Relaxed surfaces of GdMnO3 (Pnma)

Miller indices refer to the conventional cell with roughly a = 5.9 Å, b = 7.4 Å, c = 5.3 Å. A slab's termination, or an adsorbate's site, needn't be the most stable one. Unless it was free, the lattice is the bulk crystal's, which may come from another functional.

A (100) slab with OH added as an adsorbate (8 Gd, 1 H, 8 Mn and 25 O atoms, net moment 25 μB), relaxed in r2SCAN+U with the first 12 atoms held:
42
Lattice="5.3392 0 0 0 7.4624 0 0 0 26.2236" pbc="T T F"
O 1.727 3.914 6.61
O 1.727 7.282 6.609
Gd 2.568 1.866 7.155
O 4.802 5.598 7.207
Mn 0.078 3.806 7.503
Mn 0.077 7.389 7.502
O 0.426 1.867 7.625
Gd 2.637 5.598 7.834
O 3.786 0.372 8.481
O 3.786 3.361 8.481
O 1.046 4.11 9.389
O 1.046 7.084 9.389
Gd 5.183 1.87 9.937
O 3.223 5.598 10.164
Mn 2.634 3.747 10.388
Mn 2.639 7.452 10.384
O 2.072 1.868 10.535
Gd 0.052 5.601 10.869
O 4.207 0.388 11.436
O 4.185 3.343 11.46
O 1.519 4.112 12.256
O 1.542 7.115 12.273
Gd 2.714 1.881 12.852
O 4.754 5.598 13.138
Mn 5.318 0.027 13.326
Mn 5.313 3.749 13.376
O 0.544 1.894 13.555
Gd 2.527 5.621 13.753
O 3.741 0.406 14.305
O 3.67 3.356 14.435
O 1.15 4.156 15.132
O 1.175 7.087 15.225
Gd 0.006 1.852 15.884
O 3.27 5.603 15.926
Mn 2.832 0.061 16.177
Mn 2.777 3.734 16.194
O 2.206 1.911 16.405
Gd 0.057 5.554 16.653
O 4.39 3.523 17.048
O 4.446 0.186 17.105
O 1.805 4.372 17.746
H 1.707 3.658 18.385

A (100) slab with OH added as an adsorbate (8 Gd, 1 H, 8 Mn and 25 O atoms, net moment 25 μB), relaxed in r2SCAN+U with the first 12 atoms held:
42
Lattice="5.3392 0 0 0 7.4624 0 0 0 26.2236" pbc="T T F"
O 1.727 3.914 6.61
O 1.727 7.282 6.609
Gd 2.568 1.866 7.155
O 4.802 5.598 7.207
Mn 0.078 3.806 7.503
Mn 0.077 7.389 7.502
O 0.426 1.867 7.625
Gd 2.637 5.598 7.834
O 3.786 0.372 8.481
O 3.786 3.361 8.481
O 1.046 4.11 9.389
O 1.046 7.084 9.389
Gd 5.187 1.871 9.935
O 3.22 5.594 10.168
Mn 2.637 3.745 10.388
Mn 2.642 7.451 10.38
O 2.079 1.869 10.535
Gd 0.054 5.596 10.868
O 4.213 0.384 11.427
O 4.191 3.343 11.458
O 1.525 4.107 12.268
O 1.554 7.11 12.276
Gd 2.726 1.87 12.851
O 4.769 5.598 13.14
Mn 5.33 0.02 13.328
Mn 5.326 3.745 13.38
O 0.55 1.883 13.555
Gd 2.543 5.618 13.755
O 3.753 0.398 14.304
O 3.681 3.355 14.422
O 1.17 4.145 15.142
O 1.195 7.077 15.246
Gd 0.037 1.838 15.891
O 3.296 5.588 15.931
Mn 2.856 0.047 16.183
Mn 2.802 3.723 16.187
O 2.241 1.898 16.397
Gd 0.082 5.535 16.67
O 4.478 0.167 17.104
O 4.407 3.508 17.052
O 1.83 4.337 17.748
H 1.856 3.645 18.416

A (100) slab with O added as an adsorbate (8 Gd, 8 Mn and 25 O atoms, net moment 24 μB), relaxed in r2SCAN+U with the first 12 atoms held:
41
Lattice="5.3392 0 0 0 7.4624 0 0 0 26.2236" pbc="T T F"
O 1.727 3.914 6.61
O 1.727 7.282 6.609
Gd 2.568 1.866 7.155
O 4.802 5.598 7.207
Mn 0.078 3.806 7.503
Mn 0.077 7.389 7.502
O 0.426 1.867 7.625
Gd 2.637 5.598 7.834
O 3.786 0.372 8.481
O 3.786 3.361 8.481
O 1.046 4.11 9.389
O 1.046 7.084 9.389
Gd 5.186 1.863 9.931
O 3.23 5.602 10.156
Mn 2.638 3.747 10.383
Mn 2.639 7.446 10.389
O 2.072 1.86 10.546
Gd 0.057 5.606 10.874
O 4.204 0.385 11.448
O 4.205 3.346 11.424
O 1.54 4.126 12.275
O 1.535 7.065 12.3
Gd 2.731 1.858 12.849
O 4.724 5.591 13.172
Mn 5.304 0.001 13.347
Mn 5.302 3.721 13.302
O 0.547 1.867 13.505
Gd 2.512 5.583 13.814
O 3.722 3.356 14.324
O 3.728 0.38 14.383
O 1.12 4.045 15.216
O 1.076 7.083 15.199
Gd 5.32 1.919 15.801
Mn 2.728 3.631 16.234
O 3.033 5.584 16.16
Mn 2.653 0.037 16.273
O 2.099 1.85 16.501
Gd 5.23 5.533 16.559
O 4.387 3.495 17.065
O 4.401 0.265 17.16
O 4.995 6.983 18.229

A (100) slab with O added as an adsorbate (8 Gd, 8 Mn and 25 O atoms, net moment 24 μB), relaxed in r2SCAN+U with the first 12 atoms held:
41
Lattice="5.3392 0 0 0 7.4624 0 0 0 26.2236" pbc="T T F"
O 1.727 3.914 6.61
O 1.727 7.282 6.609
Gd 2.568 1.866 7.155
O 4.802 5.598 7.207
Mn 0.078 3.806 7.503
Mn 0.077 7.389 7.502
O 0.426 1.867 7.625
Gd 2.637 5.598 7.834
O 3.786 0.372 8.481
O 3.786 3.361 8.481
O 1.046 4.11 9.389
O 1.046 7.084 9.389
Gd 5.185 1.86 9.936
O 3.224 5.604 10.162
Mn 2.641 3.745 10.38
Mn 2.637 7.45 10.389
O 2.073 1.86 10.54
Gd 0.054 5.603 10.869
O 4.208 3.346 11.427
O 4.19 0.391 11.462
O 1.55 4.096 12.269
O 1.522 7.08 12.267
Gd 2.725 1.867 12.85
O 4.756 5.592 13.143
Mn 5.326 3.715 13.326
Mn 5.325 7.452 13.372
O 0.55 1.858 13.544
Gd 2.535 5.576 13.764
O 3.748 3.342 14.314
O 3.685 0.373 14.405
O 1.171 7.051 15.117
O 1.192 4.108 15.237
Gd 0.038 1.893 15.883
O 3.244 5.615 16.004
Mn 2.81 0.019 16.175
Mn 2.845 3.669 16.19
O 2.233 1.814 16.379
Gd 0.088 5.653 16.665
O 4.435 0.216 17.019
O 4.472 3.564 17.079
O 1.893 6.784 17.693

A (100) slab with O added as an adsorbate (8 Gd, 8 Mn and 25 O atoms, net moment 26 μB), relaxed in r2SCAN+U with the first 12 atoms held:
41
Lattice="5.3392 0 0 0 7.4624 0 0 0 26.2236" pbc="T T F"
O 1.727 3.914 6.61
O 1.727 7.282 6.609
Gd 2.568 1.866 7.155
O 4.802 5.598 7.207
Mn 0.078 3.806 7.503
Mn 0.077 7.389 7.502
O 0.426 1.867 7.625
Gd 2.637 5.598 7.834
O 3.786 0.372 8.481
O 3.786 3.361 8.481
O 1.046 4.11 9.389
O 1.046 7.084 9.389
Gd 5.186 1.868 9.946
O 3.198 5.612 10.169
Mn 2.63 3.743 10.389
Mn 2.622 7.444 10.414
O 2.082 1.853 10.532
Gd 0.041 5.582 10.843
O 4.195 3.358 11.414
O 4.207 0.399 11.516
O 1.489 4.087 12.239
O 1.45 7.097 12.214
Gd 2.635 1.874 12.896
O 4.685 5.631 13.062
Mn 5.261 3.729 13.312
Mn 5.222 7.456 13.303
O 0.426 1.823 13.499
Gd 2.465 5.608 13.718
O 3.671 3.394 14.247
O 3.613 0.343 14.295
O 0.88 7.052 14.873
O 1.046 4.14 15.13
Gd 5.23 1.854 15.903
O 3.066 5.625 15.92
O 2.137 1.88 16.136
Mn 2.7 3.712 16.118
Mn 2.589 0.035 16.235
Gd 5.246 5.665 16.589
O 4.179 0.213 17.023
O 4.33 3.564 17.027
O 1.411 7.103 17.458

A (100) slab with O2H added as an adsorbate (8 Gd, 1 H, 8 Mn and 26 O atoms, net moment 25 μB), relaxed in r2SCAN+U with the first 12 atoms held:
43
Lattice="5.3392 0 0 0 7.4624 0 0 0 26.2236" pbc="T T F"
O 1.727 3.914 6.61
O 1.727 7.282 6.609
Gd 2.568 1.866 7.155
O 4.802 5.598 7.207
Mn 0.078 3.806 7.503
Mn 0.077 7.389 7.502
O 0.426 1.867 7.625
Gd 2.637 5.598 7.834
O 3.786 0.372 8.481
O 3.786 3.361 8.481
O 1.046 4.11 9.389
O 1.046 7.084 9.389
Gd 5.185 1.868 9.936
O 3.225 5.597 10.162
Mn 2.636 3.746 10.388
Mn 2.641 7.451 10.381
O 2.075 1.865 10.533
Gd 0.054 5.6 10.867
O 4.21 0.384 11.435
O 4.188 3.34 11.457
O 1.529 4.11 12.253
O 1.546 7.113 12.273
Gd 2.719 1.872 12.851
O 4.763 5.59 13.138
Mn 5.323 0.023 13.328
Mn 5.325 3.744 13.372
O 0.551 1.892 13.556
Gd 2.535 5.621 13.75
O 3.748 0.398 14.303
O 3.687 3.349 14.425
O 1.172 4.147 15.138
O 1.188 7.081 15.225
Gd 0.033 1.846 15.893
O 3.288 5.589 15.921
Mn 2.845 0.052 16.186
Mn 2.816 3.722 16.169
O 2.23 1.908 16.387
Gd 0.076 5.558 16.656
O 4.413 3.532 17.043
O 4.459 0.185 17.105
O 1.754 4.209 17.79
O 2.043 5.543 18.316
H 2.077 5.353 19.262

A (100) slab with O2H added as an adsorbate (8 Gd, 1 H, 8 Mn and 26 O atoms, net moment 25 μB), relaxed in r2SCAN+U with the first 12 atoms held:
43
Lattice="5.3392 0 0 0 7.4624 0 0 0 26.2236" pbc="T T F"
O 1.727 3.914 6.61
O 1.727 7.282 6.609
Gd 2.568 1.866 7.155
O 4.802 5.598 7.207
Mn 0.078 3.806 7.503
Mn 0.077 7.389 7.502
O 0.426 1.867 7.625
Gd 2.637 5.598 7.834
O 3.786 0.372 8.481
O 3.786 3.361 8.481
O 1.046 4.11 9.389
O 1.046 7.084 9.389
Gd 5.185 1.86 9.936
O 3.223 5.604 10.163
Mn 2.641 3.744 10.38
Mn 2.636 7.45 10.39
O 2.072 1.86 10.537
Gd 0.054 5.602 10.868
O 4.208 3.347 11.426
O 4.191 0.392 11.461
O 1.548 4.088 12.269
O 1.525 7.084 12.275
Gd 2.72 1.867 12.852
O 4.755 5.596 13.134
Mn 5.323 3.713 13.329
Mn 5.317 7.452 13.373
O 0.548 1.85 13.556
Gd 2.534 5.576 13.754
O 3.746 3.34 14.304
O 3.685 0.378 14.406
O 1.168 4.125 15.242
O 1.14 7.05 15.177
Gd 0.014 1.878 15.891
O 3.276 5.609 15.935
Mn 2.783 0.017 16.17
Mn 2.829 3.683 16.177
O 2.221 1.843 16.343
Gd 0.038 5.619 16.683
O 4.375 0.215 17.094
O 4.454 3.552 17.092
O 1.784 6.954 17.787
O 2.635 6.307 18.729
H 3.281 7.02 18.892

A (100) slab with O2H added as an adsorbate (8 Gd, 1 H, 8 Mn and 26 O atoms, net moment 25 μB), relaxed in r2SCAN+U with the first 12 atoms held:
43
Lattice="5.3392 0 0 0 7.4624 0 0 0 26.2236" pbc="T T F"
O 1.727 3.914 6.61
O 1.727 7.282 6.609
Gd 2.568 1.866 7.155
O 4.802 5.598 7.207
Mn 0.078 3.806 7.503
Mn 0.077 7.389 7.502
O 0.426 1.867 7.625
Gd 2.637 5.598 7.834
O 3.786 0.372 8.481
O 3.786 3.361 8.481
O 1.046 4.11 9.389
O 1.046 7.084 9.389
Gd 5.189 1.863 9.933
O 3.228 5.603 10.158
Mn 2.641 3.747 10.382
Mn 2.64 7.449 10.387
O 2.075 1.861 10.54
Gd 0.058 5.604 10.87
O 4.209 3.348 11.427
O 4.202 0.388 11.45
O 1.545 4.116 12.272
O 1.535 7.079 12.279
Gd 2.728 1.862 12.851
O 4.745 5.6 13.155
Mn 5.311 0.002 13.344
Mn 5.316 3.72 13.312
O 0.547 1.86 13.517
Gd 2.53 5.603 13.787
O 3.737 3.348 14.319
O 3.715 0.379 14.375
O 1.13 4.098 15.208
O 1.113 7.077 15.174
Gd 5.285 1.877 15.821
O 3.14 5.599 16.053
Mn 2.759 3.66 16.203
Mn 2.688 0.035 16.294
O 2.126 1.854 16.431
Gd 5.301 5.57 16.574
O 4.388 0.216 17.14
O 4.404 3.525 17.075
O 1.556 6.801 17.982
H 5.29 0.325 18.234
O 0.892 0.251 18.743

A (100) slab with O2H added as an adsorbate (8 Gd, 1 H, 8 Mn and 26 O atoms, net moment 25 μB), relaxed in r2SCAN+U with the first 12 atoms held:
43
Lattice="5.3392 0 0 0 7.4624 0 0 0 26.2236" pbc="T T F"
O 1.727 3.914 6.61
O 1.727 7.282 6.609
Gd 2.568 1.866 7.155
O 4.802 5.598 7.207
Mn 0.078 3.806 7.503
Mn 0.077 7.389 7.502
O 0.426 1.867 7.625
Gd 2.637 5.598 7.834
O 3.786 0.372 8.481
O 3.786 3.361 8.481
O 1.046 4.11 9.389
O 1.046 7.084 9.389
Gd 5.188 1.861 9.944
O 3.206 5.589 10.16
Mn 2.628 3.757 10.406
Mn 2.628 7.449 10.39
O 2.086 1.879 10.51
Gd 0.045 5.607 10.855
O 4.186 0.38 11.436
O 4.223 3.341 11.504
O 1.466 4.103 12.212
O 1.468 7.108 12.23
Gd 2.628 1.868 12.863
O 4.669 5.562 13.072
Mn 5.234 0.011 13.305
Mn 5.223 3.729 13.303
O 0.435 1.91 13.476
Gd 2.443 5.588 13.727
O 3.641 0.37 14.265
O 3.631 3.36 14.256
O 0.883 4.137 14.939
O 0.967 7.077 15.089
Gd 5.087 1.848 15.839
O 2.992 5.589 15.899
Mn 2.568 0.029 16.183
O 1.958 1.863 16.345
Mn 2.517 3.704 16.274
Gd 5.131 5.589 16.554
O 4.195 3.52 17.01
O 4.21 0.189 17.054
O 1.335 4.574 17.938
O 1.645 5.999 18.171
H 1.446 6.086 19.113

A (100) slab with O2H added as an adsorbate (8 Gd, 1 H, 8 Mn and 26 O atoms, net moment 25 μB), relaxed in r2SCAN+U with the first 12 atoms held:
43
Lattice="5.3392 0 0 0 7.4624 0 0 0 26.2236" pbc="T T F"
O 1.727 3.914 6.61
O 1.727 7.282 6.609
Gd 2.568 1.866 7.155
O 4.802 5.598 7.207
Mn 0.078 3.806 7.503
Mn 0.077 7.389 7.502
O 0.426 1.867 7.625
Gd 2.637 5.598 7.834
O 3.786 0.372 8.481
O 3.786 3.361 8.481
O 1.046 4.11 9.389
O 1.046 7.084 9.389
Gd 5.186 1.866 9.93
O 3.22 5.599 10.164
Mn 2.638 3.746 10.385
Mn 2.639 7.448 10.386
O 2.075 1.863 10.537
Gd 0.054 5.602 10.872
O 4.204 0.386 11.438
O 4.207 3.345 11.428
O 1.539 4.113 12.295
O 1.535 7.081 12.313
Gd 2.726 1.854 12.844
O 4.729 5.596 13.135
Mn 5.301 3.728 13.322
Mn 5.298 7.459 13.362
O 0.547 1.865 13.537
Gd 2.534 5.589 13.807
O 3.713 3.341 14.325
O 3.711 0.391 14.379
O 1.098 4.085 15.291
O 1.032 7.07 15.294
Gd 5.294 1.911 15.809
O 3.201 5.6 16.005
Mn 2.738 3.664 16.231
Mn 2.615 0.012 16.272
O 2.084 1.841 16.508
Gd 5.297 5.494 16.804
O 4.361 3.461 17.132
O 4.317 0.268 17.261
H 4.159 0.564 18.165
O 1.791 6.146 18.168
O 0.705 6.113 18.938

A (100) slab with O2H added as an adsorbate (8 Gd, 1 H, 8 Mn and 26 O atoms, net moment 25 μB), relaxed in r2SCAN+U with the first 12 atoms held:
43
Lattice="5.3392 0 0 0 7.4624 0 0 0 26.2236" pbc="T T F"
O 1.727 3.914 6.61
O 1.727 7.282 6.609
Gd 2.568 1.866 7.155
O 4.802 5.598 7.207
Mn 0.078 3.806 7.503
Mn 0.077 7.389 7.502
O 0.426 1.867 7.625
Gd 2.637 5.598 7.834
O 3.786 0.372 8.481
O 3.786 3.361 8.481
O 1.046 4.11 9.389
O 1.046 7.084 9.389
Gd 5.187 1.863 9.934
O 3.219 5.601 10.168
Mn 2.642 3.744 10.381
Mn 2.637 7.451 10.389
O 2.077 1.864 10.536
Gd 0.053 5.599 10.868
O 4.213 3.35 11.425
O 4.193 0.391 11.454
O 1.551 4.087 12.278
O 1.528 7.089 12.278
Gd 2.721 1.863 12.853
O 4.764 5.598 13.138
Mn 5.324 3.713 13.329
Mn 5.322 7.452 13.376
O 0.545 1.85 13.561
Gd 2.54 5.575 13.757
O 3.741 3.346 14.295
O 3.685 0.374 14.405
O 1.148 7.053 15.185
O 1.176 4.128 15.252
Gd 0.032 1.882 15.9
O 3.284 5.605 15.94
Mn 2.794 0.016 16.168
Mn 2.841 3.684 16.178
O 2.241 1.847 16.339
Gd 0.05 5.618 16.693
O 4.39 0.216 17.085
O 4.466 3.551 17.097
O 1.799 6.967 17.779
O 2.664 6.381 18.75
H 3.337 7.087 18.815

A (100) slab (8 Gd, 8 Mn and 24 O atoms, net moment 24 μB), relaxed in r2SCAN+U with the first 12 atoms held:
40
Lattice="5.3392 0 0 0 7.4624 0 0 0 26.2236" pbc="T T F"
O 1.727 3.914 6.61
O 1.727 7.282 6.609
Gd 2.568 1.866 7.155
O 4.802 5.598 7.207
Mn 0.078 3.806 7.503
Mn 0.077 7.389 7.502
O 0.426 1.867 7.625
Gd 2.637 5.598 7.834
O 3.786 0.372 8.481
O 3.786 3.361 8.481
O 1.046 4.11 9.389
O 1.046 7.084 9.389
Gd 5.188 1.867 9.929
O 3.224 5.598 10.165
Mn 2.641 3.747 10.383
Mn 2.641 7.448 10.383
O 2.078 1.866 10.538
Gd 0.056 5.598 10.881
O 4.21 0.384 11.432
O 4.209 3.35 11.432
O 1.54 4.115 12.292
O 1.54 7.081 12.292
Gd 2.725 1.865 12.843
O 4.746 5.597 13.184
Mn 5.31 0.016 13.341
Mn 5.31 3.717 13.34
O 0.555 1.867 13.559
Gd 2.519 5.597 13.795
O 3.715 0.379 14.334
O 3.715 3.353 14.335
O 1.115 4.103 15.244
O 1.115 7.092 15.244
Gd 5.308 1.867 15.889
O 3.097 5.598 16.098
Mn 2.748 0.075 16.222
Mn 2.747 3.658 16.222
O 2.132 1.866 16.519
Gd 5.239 5.597 16.571
O 4.397 0.182 17.113
O 4.396 3.551 17.114
